Relaxed surfaces of Sc3As (Cmcm)

Miller indices refer to the conventional cell with roughly a = 4.1 Å, b = 19.5 Å, c = 4.1 Å. A slab's termination, or an adsorbate's site, needn't be the most stable one. Unless it was free, the lattice is the bulk crystal's, which may come from another functional.

A (010) slab (4 As and 12 Sc atoms, net moment 3 μB), relaxed in r2SCAN:
16
Lattice="4.0722 0 0 0 4.0991 0 0 0 32.8885" pbc="T T F"
Sc 1.018 0 7.604
As 3.054 2.05 7.989
Sc 3.054 0 10.046
Sc 1.018 2.05 10.105
Sc 3.054 2.05 12.669
Sc 1.018 0 12.794
As 1.018 2.05 14.772
Sc 3.054 0 15.367
Sc 1.018 2.05 17.522
As 3.054 0 18.117
Sc 3.054 2.05 20.094
Sc 1.018 0 20.219
Sc 3.054 0 22.783
Sc 1.018 2.05 22.842
As 1.018 0 24.9
Sc 3.054 2.05 25.285

A (010) slab with Sc16 beyond the crystal's formula (4 As and 28 Sc atoms, net moment 3.9 μB), relaxed in r2SCAN:
32
Lattice="5.778 0 0 0.0381 5.7779 0 0 0 37.2134" pbc="T T F"
Sc 5.097 1.405 8.791
Sc 2.131 3.32 9.137
Sc 2.382 0.449 9.871
Sc 5.062 4.317 9.859
Sc 0.36 1.873 11.677
Sc 3.287 2.602 12.023
Sc 1.17 4.736 12.258
Sc 4.043 5.485 12.489
Sc 1.864 1.014 14.563
Sc 5.308 3.282 14.576
Sc 2.428 3.868 14.997
Sc 4.853 0.497 15.13
As 3.618 2.186 16.941
As 0.775 5.05 16.929
Sc 0.751 2.182 17.505
Sc 3.628 5.041 17.574
Sc 0.772 5.07 19.639
Sc 3.611 2.152 19.709
As 0.744 2.147 20.273
As 3.625 5.062 20.284
Sc 5.287 3.837 22.083
Sc 1.934 0.465 22.216
Sc 4.832 1.052 22.637
Sc 2.498 3.32 22.651
Sc 0.358 4.626 24.724
Sc 3.23 5.375 24.955
Sc 1.075 1.732 25.19
Sc 4.002 2.46 25.536
Sc 1.981 3.885 27.343
Sc 5.078 0.016 27.355
Sc 2.231 1.014 28.076
Sc 5.043 2.929 28.423

A (010) slab with Sc8 beyond the crystal's formula (6 As and 26 Sc atoms, net moment 11.8 μB), relaxed in r2SCAN:
32
Lattice="4.0991 0 0 0 8.1443 0 0 0 37.2134" pbc="T T F"
Sc 0 1.018 9.613
Sc 2.05 3.358 9.695
Sc 2.05 6.821 9.694
As 0 5.09 10.306
Sc 2.05 1.018 12.025
Sc 0 3.002 12.272
Sc 0 7.179 12.269
Sc 2.05 5.09 12.352
Sc 0 1.02 14.836
Sc 2.05 3.035 14.916
Sc 0 5.089 14.912
Sc 2.05 7.147 14.905
As 0 3.043 16.942
As 0 7.139 16.933
Sc 2.05 1.011 17.522
Sc 2.05 5.098 17.53
Sc 0 3.061 19.691
Sc 0 7.118 19.683
As 2.05 1.029 20.271
As 2.05 5.078 20.28
Sc 0 1.038 22.298
Sc 0 5.069 22.309
Sc 2.05 7.128 22.302
Sc 2.05 3.052 22.378
Sc 2.05 1.07 24.941
Sc 2.05 5.038 24.944
Sc 0 7.127 24.861
Sc 0 3.054 25.188
As 2.05 7.127 26.907
Sc 0 0.714 27.518
Sc 0 5.396 27.519
Sc 2.05 3.054 27.601
